Relaxed point defects in SnPK (P63mc)

Each is one defect in a periodic cell, named by the atoms that it adds and removes. Nearby atoms may have rearranged, and its site needn't be the most stable one. Unless it was free, the lattice is the bulk crystal's, which may come from another functional.

P in place of one K atom (K17P19Sn18, charge +1, atomic moments summing to 0.5 μB), loosely relaxed in r2SCAN:
54
Lattice="12.0299 0 0 6.0149 10.4182 0 0 0 12.7523" pbc="T T T"
Sn 3.983 0.003 0.049
Sn 8.038 0 0.048
Sn 6.004 3.421 0.003
Sn 10.066 3.449 0.05
Sn 12.021 6.918 0.047
Sn 8.039 6.966 0.003
Sn 16 6.967 0.005
Sn 12.029 0.041 0.052
Sn 13.995 3.445 0.052
P 6.004 5.776 1.184
P 4.001 2.309 1.298
P 8.018 2.315 1.283
P 10.01 5.786 1.291
P 14.03 5.783 1.291
P 8.011 9.255 1.303
P 12.024 9.255 1.25
P 16.043 9.257 1.3
P 12.028 2.312 1.368
K 4.069 4.659 3.446
K 7.961 4.661 3.443
K 6.021 8.03 3.447
K 2.055 1.134 3.548
K 9.978 1.14 3.534
K 6.024 1.153 3.459
K 12.024 4.695 3.526
K 10.045 8.115 3.471
K 14.039 8.112 3.464
Sn 2.105 3.57 6.273
Sn 9.902 3.55 6.297
Sn 6.004 10.256 6.273
Sn 6.017 3.445 6.439
Sn 8.074 6.964 6.437
Sn 16.01 6.959 6.437
Sn 12.063 7.325 6.428
Sn 10.36 10.272 6.434
Sn 13.751 10.265 6.438
P 1.778 1.287 7.558
P 10.241 1.271 7.584
P 12.025 4.359 7.636
P 4.003 4.631 7.679
P 8.013 4.642 7.693
P 6.024 8.087 7.676
P 10.025 8.111 7.834
P 14.075 8.107 7.845
P 6.034 1.203 7.851
P 12.035 2.288 8.488
K 3.825 2.291 9.964
K 8.198 2.3 9.978
K 10.103 5.666 9.975
K 13.933 5.651 9.975
K 5.993 5.776 9.984
K 7.944 9.414 9.96
K 16.119 9.41 9.972
K 12.034 9.268 10.082

P in place of one K atom (K17P19Sn18, charge -1, atomic moments summing to 0.5 μB), loosely relaxed in r2SCAN:
54
Lattice="12.0299 0 0 6.0149 10.4182 0 0 0 12.7523" pbc="T T T"
Sn 3.993 0.008 0.028
Sn 5.994 3.457 0.019
Sn 9.987 3.539 0.015
Sn 14.007 3.469 0.016
Sn 3.99 6.911 0.03
Sn 8.056 6.944 0.017
Sn 13.979 10.405 0.015
Sn 12.007 6.928 0.065
P 11.988 2.325 1.25
P 7.988 9.281 1.243
P 4 2.315 1.295
P 7.997 2.298 1.274
P 6.025 5.78 1.263
P 14.029 5.783 1.316
P 11.993 9.253 1.297
P 15.992 9.253 1.253
P 10.017 5.832 1.377
K 2.022 1.179 3.485
K 6.037 1.153 3.525
K 10.036 1.152 3.493
K 4.045 4.638 3.52
K 8.023 4.612 3.527
K 12.054 4.642 3.541
K 6.012 8.095 3.466
K 14.018 8.135 3.546
K 9.995 8.155 3.54
Sn 2.053 3.487 6.319
Sn 6.152 10.367 6.292
Sn 10.133 10.396 6.336
Sn 6.044 3.453 6.407
Sn 10.078 3.5 6.378
Sn 8.032 6.939 6.379
Sn 12.031 7.004 6.354
Sn 16.043 6.968 6.392
Sn 8.071 0.031 6.55
P 2.095 1.153 7.508
P 12.082 4.666 7.549
P 4.036 4.644 7.632
P 8.057 4.617 7.634
P 6.034 8.106 7.628
P 10.014 8.108 7.648
P 6.023 1.178 7.726
P 10.311 1.196 7.683
P 14.038 8.089 7.698
P 11.101 1.687 9.612
K 3.822 2.319 9.891
K 10.127 5.587 9.871
K 13.95 5.628 9.904
K 6.058 5.778 9.899
K 11.962 9.22 9.939
K 7.852 9.497 9.88
K 8.016 2.312 9.966
K 15.998 9.176 9.983
Sn 11.964 0.038 12.723

K in place of one P atom (K19P17Sn18, charge +2), loosely relaxed in r2SCAN:
54
Lattice="12.0299 0 0 6.0149 10.4182 0 0 0 12.7523" pbc="T T T"
Sn 5.941 3.455 0.052
Sn 7.983 6.958 0.09
Sn 16.041 6.971 0.08
P 12.03 9.309 1.22
P 3.851 2.309 1.33
P 8.125 2.33 1.26
P 5.991 5.759 1.328
P 10.019 5.805 1.31
P 13.991 5.756 1.291
P 7.97 9.33 1.342
P 16.087 9.374 1.325
K 12.135 1.79 1.454
K 6.019 1.197 3.484
K 10.051 8.14 3.517
K 14.022 8.128 3.503
K 4.003 4.648 3.583
K 8.01 4.646 3.571
K 6.01 8.085 3.585
K 12.009 4.796 3.68
K 9.772 1.094 3.842
K 2.264 1.055 3.891
Sn 16.024 6.976 6.346
Sn 12.023 0.03 6.36
Sn 6.016 3.463 6.377
Sn 10.02 3.51 6.387
Sn 14.028 3.512 6.375
Sn 8.047 6.974 6.353
Sn 12.034 6.966 6.369
Sn 10.11 10.404 6.43
Sn 13.974 10.417 6.426
P 2.018 1.179 7.577
P 10.016 1.185 7.598
P 12.028 4.646 7.62
P 4.013 4.665 7.597
P 8.008 4.668 7.611
P 6.019 8.125 7.575
P 10.06 8.1 7.633
P 14.012 8.104 7.621
P 6.025 1.179 7.697
K 8.093 9.25 9.73
K 15.96 9.253 9.73
K 4.009 2.321 9.8
K 8.002 2.336 9.85
K 10.024 5.834 9.822
K 14.015 5.844 9.808
K 12.029 2.312 9.858
K 5.993 5.838 9.897
K 12.028 9.268 9.922
Sn 6.02 9.525 12.42
Sn 2.354 3.723 12.555
Sn 9.759 3.712 12.617
Sn 3.952 0.021 12.743
Sn 8.065 0.02 12.717
Sn 12.012 6.959 12.749

K in place of one P atom (K19P17Sn18, charge -2), relaxed in r2SCAN:
54
Lattice="12.0299 0 0 6.0149 10.4182 0 0 0 12.7523" pbc="T T T"
Sn 3.884 0.036 0.083
Sn 8.105 0.028 0.106
Sn 6.055 3.42 0.053
Sn 12.012 6.802 0.063
Sn 8.049 6.947 0.092
Sn 16.039 6.985 0.054
K 12.19 2.653 0.999
P 6.021 5.773 1.245
P 12.008 9.233 1.198
P 10.085 5.648 1.347
P 3.8 2.263 1.374
P 8.151 2.286 1.409
P 13.891 5.615 1.35
P 7.964 9.3 1.375
P 16.067 9.282 1.414
K 5.996 1.151 3.377
K 4.004 4.618 3.432
K 14.016 8.049 3.389
K 10.024 8.065 3.384
K 8.001 4.629 3.482
K 6.022 8.034 3.503
K 2.082 1.029 3.738
K 9.983 1.079 3.681
K 11.997 4.782 3.804
Sn 2.027 3.461 6.409
Sn 6.003 3.455 6.368
Sn 10.005 3.463 6.411
Sn 3.995 6.922 6.379
Sn 8.055 6.944 6.389
Sn 12.019 7.002 6.42
Sn 6.014 10.379 6.408
Sn 10.057 10.378 6.404
Sn 14.032 10.399 6.373
P 2.01 1.135 7.647
P 6.03 1.125 7.644
P 7.99 4.631 7.646
P 12.031 4.634 7.632
P 6.018 8.053 7.642
P 10.032 1.14 7.651
P 4.028 4.623 7.665
P 10.037 8.113 7.708
P 14.028 8.122 7.663
K 4.057 2.223 9.855
K 7.975 2.251 9.85
K 10 5.806 9.88
K 14.014 5.839 9.857
K 8.008 9.206 9.926
K 16.021 9.22 9.887
K 12.035 2.307 10.039
K 12.027 9.251 10.124
K 5.996 5.741 10.179
Sn 9.307 3.814 12.427
Sn 2.843 3.922 12.362
Sn 5.978 9.833 12.561

K in place of one P atom (K19P17Sn18, charge +1, atomic moments summing to 0.5 μB), relaxed in r2SCAN:
54
Lattice="12.0299 0 0 6.0149 10.4182 0 0 0 12.7523" pbc="T T T"
Sn 12.017 6.936 0.038
Sn 5.988 3.442 0.06
Sn 8.038 6.934 0.065
Sn 16.006 6.96 0.07
P 12.028 9.321 1.215
P 3.853 2.316 1.314
P 8.136 2.333 1.288
P 6.002 5.773 1.284
P 7.977 9.315 1.311
P 16.082 9.347 1.3
K 12.095 1.793 1.365
P 10.064 5.788 1.362
P 13.959 5.754 1.354
K 6.016 1.209 3.46
K 4.01 4.651 3.544
K 8.009 4.659 3.539
K 6.015 8.087 3.539
K 10.055 8.138 3.485
K 14.016 8.132 3.483
K 12.013 4.753 3.704
K 2.252 1.047 3.849
K 9.777 1.082 3.812
Sn 8.048 6.978 6.345
Sn 16.025 6.975 6.342
Sn 7.956 0.002 6.424
Sn 12.023 0.034 6.363
Sn 6.015 3.468 6.372
Sn 10.012 3.503 6.385
Sn 14.043 3.507 6.377
Sn 12.034 6.964 6.37
Sn 10.105 10.41 6.43
P 2.018 1.18 7.594
P 10.012 1.182 7.609
P 12.03 4.636 7.623
P 4.021 4.67 7.611
P 8.002 4.675 7.611
P 6.019 8.124 7.575
P 10.061 8.104 7.638
P 14.013 8.106 7.626
P 6.021 1.184 7.704
K 8.094 9.246 9.748
K 15.961 9.248 9.75
K 4.008 2.334 9.844
K 10.027 5.832 9.83
K 14.011 5.842 9.823
K 12.022 2.294 9.918
K 8 2.355 9.864
K 6.005 5.852 9.959
K 12.028 9.265 9.958
Sn 6.022 9.511 12.371
Sn 2.332 3.757 12.575
Sn 9.709 3.755 12.593
Sn 3.941 0.03 12.747
Sn 8.075 0.038 12.734

K in place of one P atom (K19P17Sn18, charge -1, atomic moments summing to 0.5 μB), relaxed in r2SCAN:
54
Lattice="12.0299 0 0 6.0149 10.4182 0 0 0 12.7523" pbc="T T T"
Sn 12.018 6.816 0.05
Sn 3.898 0.032 0.066
Sn 8.085 0.009 0.07
Sn 6.103 3.413 0.081
Sn 8.057 6.948 0.081
Sn 16.071 7.023 0.074
K 12.13 2.593 1.074
P 12.007 9.237 1.201
P 10.097 5.654 1.344
P 6.033 5.775 1.263
P 3.798 2.272 1.378
P 8.145 2.278 1.366
P 13.892 5.617 1.369
P 7.969 9.308 1.363
P 16.062 9.302 1.391
K 5.994 1.149 3.402
K 10.02 8.068 3.396
K 14.009 8.058 3.415
K 4.012 4.625 3.475
K 8.012 4.629 3.493
K 6.023 8.046 3.517
K 9.937 1.067 3.701
K 2.095 1.031 3.76
K 12 4.795 3.833
Sn 2.026 3.46 6.418
Sn 6.004 3.455 6.365
Sn 10.009 3.455 6.412
Sn 8.055 6.943 6.374
Sn 16.018 6.923 6.379
Sn 12.02 7.004 6.43
Sn 6.012 10.385 6.412
Sn 10.056 10.378 6.409
Sn 14.022 10.393 6.385
P 2.008 1.134 7.648
P 6.028 1.132 7.641
P 10.024 1.137 7.647
P 7.996 4.631 7.629
P 12.029 4.631 7.633
P 6.02 8.051 7.625
P 4.03 4.623 7.665
P 10.03 8.111 7.698
P 14.029 8.12 7.668
K 4.058 2.23 9.846
K 7.977 2.258 9.836
K 14.011 5.843 9.845
K 10.005 5.813 9.858
K 8.012 9.201 9.898
K 16.027 9.215 9.865
K 12.014 2.297 9.998
K 6.03 5.749 10.139
K 12.021 9.246 10.072
Sn 9.349 3.823 12.421
Sn 2.765 3.893 12.44
Sn 5.995 9.819 12.536

Sn in place of one K atom (K17P18Sn19, charge +1), relaxed in r2SCAN:
54
Lattice="12.0299 0 0 6.0149 10.4182 0 0 0 12.7523" pbc="T T T"
Sn 13.996 10.394 -0.001
P 3.988 2.308 1.194
P 8.016 2.306 1.216
P 10.02 5.773 1.212
P 14.021 5.758 1.191
P 8.017 9.255 1.207
P 16.03 9.255 1.207
P 12.013 2.306 1.269
P 6.011 5.779 1.268
P 12.025 9.249 1.313
K 10.011 1.148 3.491
K 2.009 1.153 3.48
K 6.003 1.2 3.49
K 4.009 4.628 3.479
K 8.037 4.629 3.489
K 12.034 4.64 3.483
K 6.025 8.117 3.484
K 10.001 8.092 3.504
K 14.074 8.074 3.489
Sn 0.001 0.002 6.398
Sn 2.032 3.494 6.389
Sn 6.029 3.494 6.387
Sn 10.023 3.481 6.398
Sn 4.029 6.959 6.383
Sn 8.028 6.957 6.388
Sn 3.994 0.039 6.505
Sn 8.013 0.014 6.477
Sn 12.048 6.923 6.487
P 4.021 4.65 7.648
P 1.919 1.234 7.74
P 6.02 1.198 7.692
P 10.1 1.209 7.733
P 12.045 4.531 7.74
P 8.03 4.649 7.653
P 6.027 8.118 7.655
P 10.03 8.106 7.676
P 14.055 8.101 7.674
Sn 12.032 2.302 9.573
K 6.018 5.789 9.883
K 10.033 5.761 9.941
K 8.002 9.277 9.945
K 12.033 9.262 9.906
K 3.99 2.335 9.962
K 8.04 2.332 9.958
K 14.035 5.767 9.951
K 16.057 9.27 9.954
Sn 12.02 0.044 12.731
Sn 10.054 3.436 12.726
Sn 13.967 3.424 12.718
Sn 6.011 3.488 12.732
Sn 4.026 6.916 12.731
Sn 7.999 6.922 12.731
Sn 12.015 6.973 12.74
Sn 10.054 10.384 12.749

P in place of one Sn atom (K40P41Sn39, charge +1), relaxed in r2SCAN:
120
Lattice="8.0199 -13.8909 0 -10.0249 -3.4727 -12.7523 10.0249 -3.4727 -12.7523" pbc="T T T"
P -0.003 -6.947 -25.31
K 8.015 -16.292 -22.008
K 4.003 -16.202 -21.959
K 2.013 -12.747 -21.957
K 6.004 -12.745 -21.998
K 3.933 -9.223 -22.005
K 5.99 -19.669 -21.907
K 10.052 -19.666 -21.913
K -0.006 -9.293 -21.908
Sn 6.022 -17.362 -19.115
Sn 10.016 -17.361 -19.118
Sn -0.008 -13.895 -19.106
Sn 4.012 -13.89 -19.125
Sn 8.017 -13.9 -19.136
Sn 2.01 -10.411 -19.116
Sn 5.999 -10.417 -19.139
Sn -4.023 -6.946 -19.099
Sn -0.003 -6.948 -19.108
Sn 4.02 -6.946 -19.102
P 4.012 -16.209 -17.872
P 8.017 -16.205 -17.859
P 12.022 -16.203 -17.877
P 2.006 -12.728 -17.87
P 6.014 -12.733 -17.881
P 10.019 -12.736 -17.883
P -0.003 -9.266 -17.861
P 4.01 -9.263 -17.856
P 8.012 -9.272 -17.888
P -2.009 -5.788 -17.859
P 2.003 -5.789 -17.861
P 6.022 -5.787 -17.844
K 2.03 -15.033 -15.653
K 6.014 -15.043 -15.618
K 10.021 -15.044 -15.617
K -0.002 -11.581 -15.61
K 4.017 -11.575 -15.612
K 8.019 -11.582 -15.623
K -2.005 -8.107 -15.604
K 2.002 -8.11 -15.603
K 6.026 -8.109 -15.615
K -4.016 -4.63 -15.609
K -0.003 -4.634 -15.602
K 4.009 -4.63 -15.614
Sn 1.956 -17.303 -12.772
Sn 14.078 -17.313 -12.771
Sn 0.023 -13.959 -12.77
Sn 16.004 -13.957 -12.769
Sn -2.013 -10.441 -12.759
Sn -0.008 -6.955 -12.754
Sn -4.034 -6.941 -12.76
Sn 4.026 -6.945 -12.76
Sn 8.096 -6.935 -12.771
Sn 11.956 -6.945 -12.77
Sn 5.991 -17.355 -12.743
Sn 10.039 -17.358 -12.745
Sn 4.023 -13.878 -12.74
Sn 8.017 -13.894 -12.745
Sn 12.021 -13.891 -12.74
Sn 2.001 -10.444 -12.746
Sn 6.039 -10.398 -12.744
Sn 10.022 -10.427 -12.74
Sn 14.01 -10.431 -12.738
P -2.008 -15.306 -11.575
P -8.244 -4.503 -11.576
P 8.242 -4.503 -11.573
P 14.027 -15.052 -11.464
P 2.015 -15.039 -11.466
P 6.015 -15.048 -11.481
P 10.024 -15.05 -11.483
P -4 -11.627 -11.501
P -0.028 -11.642 -11.502
P 4.026 -11.555 -11.484
P 8.022 -11.58 -11.482
P 12.022 -11.582 -11.472
P -6.053 -8.067 -11.5
P -2.024 -8.114 -11.504
P 2.009 -8.113 -11.502
P 10.026 -8.112 -11.461
P 6.064 -8.045 -11.501
P -4.082 -4.623 -11.503
P -0.004 -4.637 -11.497
P 4.071 -4.629 -11.503
K -0.009 -9.285 -9.253
K 4.029 -16.21 -9.212
K 8.02 -16.217 -9.225
K 12.009 -16.216 -9.212
K 2.021 -12.709 -9.213
K 6.014 -12.737 -9.216
K 10.016 -12.742 -9.212
K 8.011 -9.285 -9.21
K 4.038 -9.229 -9.234
K -2.032 -5.785 -9.245
K 2.019 -5.79 -9.244
K 6.093 -5.743 -9.249
Sn 4.013 -13.897 -6.356
Sn 8.016 -13.894 -6.352
Sn 12.02 -13.897 -6.354
Sn 2.006 -10.408 -6.382
Sn 6.016 -10.426 -6.357
Sn -0.002 -6.951 -6.393
Sn 4.025 -6.933 -6.385
Sn -2.004 -3.468 -6.36
Sn 1.999 -3.468 -6.359
Sn 8.01 -6.958 -6.348
P 6.012 -12.739 -5.091
P 10.018 -12.738 -5.09
P 8.014 -9.274 -5.089
P 4.009 -9.248 -5.126
P 2.007 -5.797 -5.133
P 6.011 -5.789 -5.098
P -0.003 -2.316 -5.092
P 3.996 -2.316 -5.089
K 3.981 -11.554 -2.904
K 1.997 -8.107 -2.873
K 6.011 -8.109 -2.854
K -0.004 -4.67 -2.91
K 4 -4.639 -2.856
K 8.014 -11.619 -2.813
K -1.973 -1.143 -2.817
K 1.969 -1.146 -2.813

One P vacancy (K40P39Sn40, charge +1), relaxed in r2SCAN:
119
Lattice="8.0199 -13.8909 0 -10.0249 -3.4727 -12.7523 10.0249 -3.4727 -12.7523" pbc="T T T"
Sn 8.02 -20.767 -25.444
Sn 6.063 -17.4 -25.442
K 3.989 -16.195 -21.956
K 2.008 -12.737 -21.968
K 6.015 -12.732 -21.976
K 4.014 -9.267 -21.972
K 5.994 -19.688 -21.919
K 10.049 -19.695 -21.917
K 8.019 -16.179 -21.929
K -0.002 -9.291 -21.95
Sn 2.004 -17.367 -19.119
Sn 6.026 -17.366 -19.12
Sn 10.015 -17.37 -19.115
Sn 0.001 -13.889 -19.112
Sn 4.015 -13.883 -19.114
Sn 8.021 -13.885 -19.116
Sn -2.007 -10.42 -19.117
Sn 2.013 -10.419 -19.115
Sn 6.016 -10.419 -19.112
Sn -4.012 -6.945 -19.114
Sn 0.003 -6.937 -19.12
Sn 4.014 -6.947 -19.117
P 4.018 -16.21 -17.875
P 8.018 -16.206 -17.863
P 12.022 -16.211 -17.875
P 2.005 -12.734 -17.857
P 6.018 -12.736 -17.858
P 10.022 -12.734 -17.859
P 0.001 -9.253 -17.873
P 4.01 -9.258 -17.86
P 8.02 -9.261 -17.864
P -2.003 -5.787 -17.864
P 2.004 -5.791 -17.861
P 6.013 -5.791 -17.86
K 2.022 -15.066 -15.627
K 6.015 -15.053 -15.6
K 10.023 -15.053 -15.603
K -0.002 -11.563 -15.624
K 4.013 -11.574 -15.609
K 8.017 -11.575 -15.61
K -2.004 -8.104 -15.605
K 2.005 -8.107 -15.601
K 6.014 -8.109 -15.605
K -4.008 -4.63 -15.604
K 0.001 -4.63 -15.599
K 4.009 -4.631 -15.602
Sn 1.991 -17.353 -12.728
Sn -0.054 -13.929 -12.698
Sn 3.996 -13.868 -12.733
Sn 8.018 -13.882 -12.744
Sn 12.043 -13.878 -12.736
Sn -2.004 -10.433 -12.734
Sn 2.01 -10.436 -12.734
Sn 6.024 -10.409 -12.736
Sn 10.017 -10.424 -12.739
Sn 14.019 -10.435 -12.744
Sn 12.01 -6.951 -12.74
Sn -4.012 -6.945 -12.744
Sn -0.003 -6.95 -12.741
Sn 4.012 -6.95 -12.741
Sn 8.037 -6.942 -12.731
Sn -2.009 -3.475 -12.742
Sn 2.005 -3.475 -12.743
Sn 6.029 -3.47 -12.736
P 14.083 -15.052 -11.459
P 1.954 -15.038 -11.454
P 6.008 -15.048 -11.488
P 10.033 -15.048 -11.489
P -3.994 -11.621 -11.474
P -0.018 -11.625 -11.468
P 4.013 -11.567 -11.472
P 8.02 -11.576 -11.478
P 12.029 -11.576 -11.477
P -6.016 -8.107 -11.489
P -2.009 -8.114 -11.486
P 2.002 -8.112 -11.483
P 6.02 -8.091 -11.478
P 10.028 -8.108 -11.477
P -8.052 -4.594 -11.468
P -4.019 -4.628 -11.483
P -0.001 -4.633 -11.486
P 4.019 -4.629 -11.484
P 8.052 -4.591 -11.464
K 4.023 -16.208 -9.217
K 8.025 -16.21 -9.224
K 12.024 -16.208 -9.22
K 2.029 -12.716 -9.197
K 6.018 -12.733 -9.216
K 10.016 -12.734 -9.217
K 0.006 -9.255 -9.223
K 4.017 -9.253 -9.215
K 8.02 -9.267 -9.218
K -2.005 -5.789 -9.224
K 2.002 -5.786 -9.224
K 6.011 -5.793 -9.215
Sn 4.014 -13.895 -6.367
Sn 8.022 -13.89 -6.362
Sn 2.002 -10.411 -6.364
Sn 6.017 -10.418 -6.359
Sn 0.002 -6.945 -6.363
Sn 4.01 -6.946 -6.36
Sn -2.001 -3.471 -6.362
Sn 2.006 -3.47 -6.359
P 6.015 -12.736 -5.105
P 10.027 -12.734 -5.106
P 4.009 -9.264 -5.105
P 8.021 -9.26 -5.102
P 2.006 -5.787 -5.11
P 6.015 -5.785 -5.109
P 0 -2.313 -5.103
P 4.013 -2.316 -5.106
K 3.998 -11.595 -2.876
K 2 -8.099 -2.864
K 6.014 -8.092 -2.87
K -0.003 -4.64 -2.862
K 4.009 -4.635 -2.856
K -2.016 -1.16 -2.87
K 2.017 -1.161 -2.868
K 8.023 -11.584 -2.847

One interstitial P atom (K40P41Sn40, charge +3), relaxed in r2SCAN:
121
Lattice="8.0199 -13.8909 0 -10.0249 -3.4727 -12.7523 10.0249 -3.4727 -12.7523" pbc="T T T"
K 9.982 -19.725 -22.233
K 5.992 -19.696 -22.057
K 3.993 -16.19 -22.057
K 2.009 -12.748 -22.062
K 5.993 -12.731 -22.079
K -0.01 -9.278 -22.067
K 7.992 -16.187 -22.023
K 4.009 -9.3 -22.041
Sn 5.956 -17.437 -19.238
Sn 4.021 -13.884 -19.193
Sn 8.066 -13.793 -19.235
Sn 1.911 -10.44 -19.241
Sn 6.114 -10.424 -19.24
Sn 0.005 -6.95 -19.108
Sn 10.226 -17.482 -18.543
Sn 4.011 -6.71 -18.54
P 8.06 -16.227 -18.114
P 4.008 -9.212 -18.116
P 4.039 -16.201 -17.922
P 2.016 -12.715 -17.926
P 6.033 -12.72 -17.931
P 10.031 -12.717 -17.898
P -0.015 -9.278 -17.902
P 8.033 -9.26 -17.904
P -2.012 -5.798 -17.907
P 12.027 -16.051 -17.474
P 1.866 -5.869 -17.475
P 6.149 -5.865 -17.471
K 2.014 -15.046 -15.651
K 6.033 -15.038 -15.671
K -0.039 -11.616 -15.658
K 4.023 -11.565 -15.673
K -4.035 -4.637 -15.657
K 8.029 -11.57 -15.625
K -2.012 -8.107 -15.645
K 9.908 -14.942 -15.47
K 1.959 -8.273 -15.474
K 6.047 -8.264 -15.472
K -0.162 -4.587 -15.472
K 4.009 -4.629 -15.266
Sn -1.982 -17.344 -12.757
Sn 5.985 -17.34 -12.763
Sn 9.983 -17.335 -12.753
Sn 14.076 -17.335 -12.753
Sn -3.996 -13.868 -12.771
Sn -0.036 -13.886 -12.846
Sn 4.037 -13.873 -12.841
Sn 8.01 -13.864 -12.76
Sn 12.029 -13.879 -12.771
Sn 2.009 -10.458 -12.77
Sn -2.018 -10.402 -12.812
Sn 6.033 -10.443 -12.763
Sn 10.019 -10.421 -12.784
Sn -4.009 -6.962 -12.815
Sn -0.018 -6.954 -12.775
Sn 4.012 -6.993 -12.755
Sn 8.031 -6.955 -12.769
Sn -6.02 -3.504 -12.846
P 2.003 -15.048 -11.658
P -0.033 -11.585 -11.564
P -6.017 -8.097 -11.558
P -8.001 -4.659 -11.557
P -4.031 -4.655 -11.559
P 4.01 -4.628 -11.571
P -2.006 -15.021 -11.524
P 6.014 -15.017 -11.53
P 10.019 -15.027 -11.516
P 14.043 -15.025 -11.52
P -3.999 -11.562 -11.535
P 4.034 -11.59 -11.53
P 8.026 -11.573 -11.499
P 12.032 -11.565 -11.539
P -2.017 -8.106 -11.535
P 1.991 -8.127 -11.532
P 6.029 -8.121 -11.519
P 10.035 -8.11 -11.533
P -0.025 -4.631 -11.528
P 8.041 -4.633 -11.521
K 4.051 -16.248 -9.488
K 1.987 -12.679 -9.487
K 8.034 -16.218 -9.309
K 12.028 -16.211 -9.292
K 6.035 -12.72 -9.255
K 10.061 -12.72 -9.29
K -0.011 -9.245 -9.32
K 4.003 -9.24 -9.309
K 8.046 -9.243 -9.288
K -1.992 -5.802 -9.315
K 2.018 -5.784 -9.317
K 5.999 -5.794 -9.299
P 2.006 -15.048 -7.435
Sn 8.087 -13.961 -6.482
Sn 5.966 -10.33 -6.487
Sn 12.036 -13.899 -6.426
Sn 2.005 -10.426 -6.353
Sn 10.017 -10.421 -6.434
Sn 0.039 -6.921 -6.421
Sn 3.99 -6.928 -6.419
Sn 7.984 -6.945 -6.427
Sn -2.012 -3.461 -6.356
Sn 2.009 -3.493 -6.425
Sn 6.006 -3.495 -6.431
Sn 3.807 -14.008 -5.79
P 5.97 -12.759 -5.366
P 10.011 -12.735 -5.165
P 7.989 -9.287 -5.178
P 6 -5.794 -5.154
P 4.01 -2.323 -5.174
P 4 -9.252 -5.145
P 2.009 -5.782 -5.131
P 0.005 -2.32 -5.148
K 8.001 -11.596 -2.922
K 2.009 -8.094 -2.864
K 6.024 -8.082 -2.888
K 0.007 -4.635 -2.874
K 4.017 -4.627 -2.887
K 2.034 -1.17 -2.9
K 4.129 -11.467 -2.722
K -1.847 -1.115 -2.713
Sn 1.996 -3.493 -0.064
Sn 4.012 -6.947 -0.043

One K vacancy (K39P40Sn40, charge -1), relaxed in r2SCAN:
119
Lattice="8.0199 -13.8909 0 -10.0249 -3.4727 -12.7523 10.0249 -3.4727 -12.7523" pbc="T T T"
Sn 2.003 -10.422 -25.494
K 6.013 -19.683 -21.984
K 10.035 -19.682 -21.98
K 4.007 -16.209 -21.981
K 8.019 -16.198 -21.979
K 2.012 -12.738 -21.976
K 6.017 -12.735 -21.974
K -0.002 -9.255 -21.979
K 4.007 -9.261 -21.972
Sn 6.02 -17.361 -19.171
Sn 10.03 -17.358 -19.171
Sn 0.002 -6.941 -19.169
Sn 2.007 -17.367 -19.124
Sn 0.003 -13.89 -19.116
Sn 4.012 -13.889 -19.119
Sn 8.019 -13.896 -19.135
Sn -2.004 -10.415 -19.122
Sn 2.006 -10.418 -19.12
Sn 5.998 -10.426 -19.089
Sn -3.993 -6.934 -19.139
Sn 4 -6.94 -19.137
P 4.015 -16.211 -17.886
P 8.023 -16.228 -17.925
P 12.029 -16.207 -17.881
P 2.003 -12.737 -17.86
P -0.001 -9.255 -17.884
P -1.98 -5.771 -17.922
P 1.984 -5.771 -17.926
P 5.993 -5.78 -17.851
P 6.012 -12.756 -17.847
P 10.022 -12.756 -17.848
P 8.012 -9.265 -17.844
P 3.987 -9.25 -17.848
K 6.098 -15.184 -15.621
K 9.949 -15.185 -15.617
K 2.033 -15.067 -15.612
K 14.015 -15.063 -15.604
K 0.003 -11.555 -15.612
K 4.008 -11.575 -15.604
K 8.015 -11.601 -15.599
K 12.019 -11.597 -15.6
K 5.988 -8.096 -15.599
K -1.931 -7.963 -15.621
K 1.926 -7.961 -15.622
K -3.853 -4.633 -15.621
K 3.857 -4.634 -15.62
K 7.996 -4.631 -15.601
Sn 0.004 -13.888 -12.75
Sn 4.03 -13.902 -12.748
Sn 8.017 -13.899 -12.728
Sn 12.006 -13.906 -12.742
Sn 16.034 -13.893 -12.749
Sn -2.008 -10.394 -12.746
Sn 2.004 -10.394 -12.748
Sn 6.015 -10.417 -12.743
Sn 10.019 -10.419 -12.739
Sn 14.027 -10.42 -12.746
Sn 8.017 -6.951 -12.741
Sn -4.009 -6.945 -12.733
Sn -0.001 -6.917 -12.741
Sn 4.003 -6.946 -12.73
Sn -5.994 -3.484 -12.745
Sn -1.98 -3.489 -12.741
Sn 1.975 -3.491 -12.741
Sn 5.99 -3.486 -12.743
Sn 10.023 -3.473 -12.749
P 10.019 -15.05 -11.465
P 14.03 -15.052 -11.495
P -2.003 -15.047 -11.494
P 2.011 -15.05 -11.497
P 6.02 -15.048 -11.465
P -4.011 -11.574 -11.495
P 0.001 -11.569 -11.498
P 4.009 -11.576 -11.496
P 8.019 -11.574 -11.48
P 12.026 -11.581 -11.488
P -6.019 -8.107 -11.484
P -2.011 -8.098 -11.468
P 2.011 -8.1 -11.464
P 6.019 -8.106 -11.48
P 10.026 -8.104 -11.481
P -8.017 -4.631 -11.495
P -4.009 -4.639 -11.468
P 4.007 -4.64 -11.467
P 8.018 -4.632 -11.495
P -0.001 -4.633 -11.447
K 4.013 -16.213 -9.23
K 8.022 -16.213 -9.217
K 12.03 -16.216 -9.231
K 2.003 -12.729 -9.233
K 6.006 -12.732 -9.224
K 10.022 -12.738 -9.222
K -0.002 -9.259 -9.231
K 4.011 -9.264 -9.224
K 8.021 -9.261 -9.225
K -2.011 -5.791 -9.211
K 2.003 -5.789 -9.212
K 6.013 -5.784 -9.222
Sn 4.012 -13.892 -6.369
Sn 8.02 -13.891 -6.357
Sn 2.008 -10.412 -6.364
Sn 6.015 -10.416 -6.358
Sn 0 -6.958 -6.338
Sn 4.026 -6.937 -6.347
Sn -2.014 -3.467 -6.339
Sn 2.017 -3.465 -6.339
P 6.014 -12.733 -5.104
P 10.027 -12.733 -5.108
P 4.015 -9.26 -5.097
P 8.022 -9.261 -5.109
P 2.011 -5.789 -5.091
P 6.035 -5.772 -5.102
P 0 -2.31 -5.09
P 4.033 -2.307 -5.099
K 8.021 -11.578 -2.852
K 6.028 -8.085 -2.852
K 2.03 -1.158 -2.85
K -0.004 -4.636 -2.848
K 4.03 -4.624 -2.849
